Relaxed structures: In0.9375Al0.0625As0.875Sb0.125/In0.6875Al0.0625Ga0.25As on GaSb(001)

Each layer is strained to the substrate's lattice, and an alloy is one quasirandom cell.

Bulk In0.6875Al0.0625Ga0.25As, strained in its (001) plane (1 Al, 16 As, 4 Ga and 11 In atoms), relaxed in r2SCAN+rVV10:
32
Lattice="8.6394 0 0 0 8.6394 0 0 0 11.5568" pbc="T T T"
In 4.338 0.022 0.704
In 8.62 0.022 0.705
Al 4.339 4.306 0.678
Ga 8.619 4.306 0.675
As 2.161 4.301 1.96
As 6.478 4.32 1.99
As 2.159 0.003 2.196
As 6.479 8.637 2.229
In 2.158 2.232 3.602
In 6.481 2.238 3.61
In 2.158 6.394 3.609
In 6.481 6.398 3.617
As 0.001 2.266 5.115
As 4.318 2.266 5.114
As 4.33 6.371 5.145
As 8.629 6.371 5.146
In 4.34 0.017 6.538
In 8.62 0.017 6.537
Ga 4.334 4.3 6.514
Ga 8.625 4.3 6.515
As 2.16 4.315 7.783
As 6.479 4.229 7.866
As 2.16 8.636 8.004
As 6.481 0.104 8.087
In 2.163 2.23 9.391
Ga 6.479 2.237 9.39
In 2.162 6.403 9.391
In 6.477 6.416 9.389
As 4.418 2.271 10.813
As 8.543 2.269 10.808
As 4.32 6.377 10.899
As 8.638 6.379 10.892

A superlattice of the two layers (3 Al, 46 As, 5 Ga, 40 In and 2 Sb atoms), relaxed in r2SCAN:
96
Lattice="8.6394 0 0 0 8.6394 0 0 0 35.6971" pbc="T T T"
In 0.017 8.633 0.791
In 4.297 8.629 0.781
In 0.006 4.325 0.907
In 4.31 4.326 0.866
As 2.16 8.631 2.331
As 6.475 8.627 2.265
As 2.178 4.324 2.417
As 6.458 4.326 2.397
In 6.464 2.102 3.829
In 2.175 2.127 3.881
In 2.183 6.508 3.903
In 6.451 6.532 3.856
As 8.617 2.133 5.346
As 4.341 2.028 5.398
As 8.617 6.504 5.356
As 4.338 6.601 5.45
In 4.397 4.291 6.783
In 8.542 4.317 6.817
Al 4.33 0.021 6.865
In 8.636 0.001 6.903
As 2.285 0.034 8.292
As 6.36 0.022 8.298
Sb 2.167 4.303 8.414
As 6.452 4.293 8.405
In 6.375 6.511 9.834
In 6.454 2.119 9.925
In 2.286 6.618 9.925
In 2.183 2.038 10.015
As 4.343 2.119 11.519
As 8.616 2.093 11.475
As 4.355 6.514 11.523
Sb 8.624 6.531 11.468
In 0.003 4.224 13.02
In 4.321 4.311 12.988
In 4.349 0.002 13.092
In 8.612 0.08 13.166
As 2.171 4.297 14.517
As 6.473 4.297 14.523
As 2.179 0.017 14.622
As 6.462 0.019 14.679
In 2.185 2.198 16.111
In 6.457 2.213 16.137
In 2.159 6.437 16.068
In 6.482 6.424 16.09
As 0.01 2.254 17.619
As 0.007 6.384 17.604
As 4.314 6.377 17.605
As 4.311 2.257 17.667
Ga 0.008 4.325 18.984
Al 4.312 4.334 18.997
In 0.006 8.633 19.038
In 4.316 8.619 19.053
As 2.16 4.34 20.309
As 6.48 4.329 20.282
As 6.485 8.63 20.54
As 2.156 8.622 20.56
In 2.158 2.242 21.921
In 6.482 2.245 21.912
In 6.485 6.393 21.937
In 2.155 6.395 21.985
As 4.324 2.269 23.429
As 8.636 2.269 23.433
As 4.344 6.373 23.483
As 8.616 6.373 23.492
Ga 4.338 4.297 24.839
Ga 8.621 4.296 24.845
In 4.345 0.025 24.87
In 8.615 0.026 24.874
As 2.162 4.314 26.109
As 6.477 4.228 26.196
As 2.161 8.638 26.337
As 6.479 0.108 26.428
In 2.165 2.236 27.725
Ga 6.475 2.246 27.724
In 2.163 6.398 27.724
In 6.475 6.412 27.722
As 4.421 2.283 29.149
As 8.54 2.28 29.134
As 4.321 6.37 29.238
As 8.636 6.373 29.225
In 4.343 0.028 30.581
In 8.614 0.03 30.572
Al 4.343 4.305 30.589
Ga 8.613 4.303 30.578
As 2.158 4.291 31.865
As 6.478 4.316 31.924
As 2.155 0.019 32.044
As 6.483 0.002 32.101
In 2.153 2.211 33.503
In 6.483 2.211 33.53
In 2.15 6.422 33.456
In 6.488 6.426 33.523
As 0.008 2.199 35.039
As 4.308 2.19 35.022
As 0.02 6.439 35.019
As 4.299 6.446 34.995
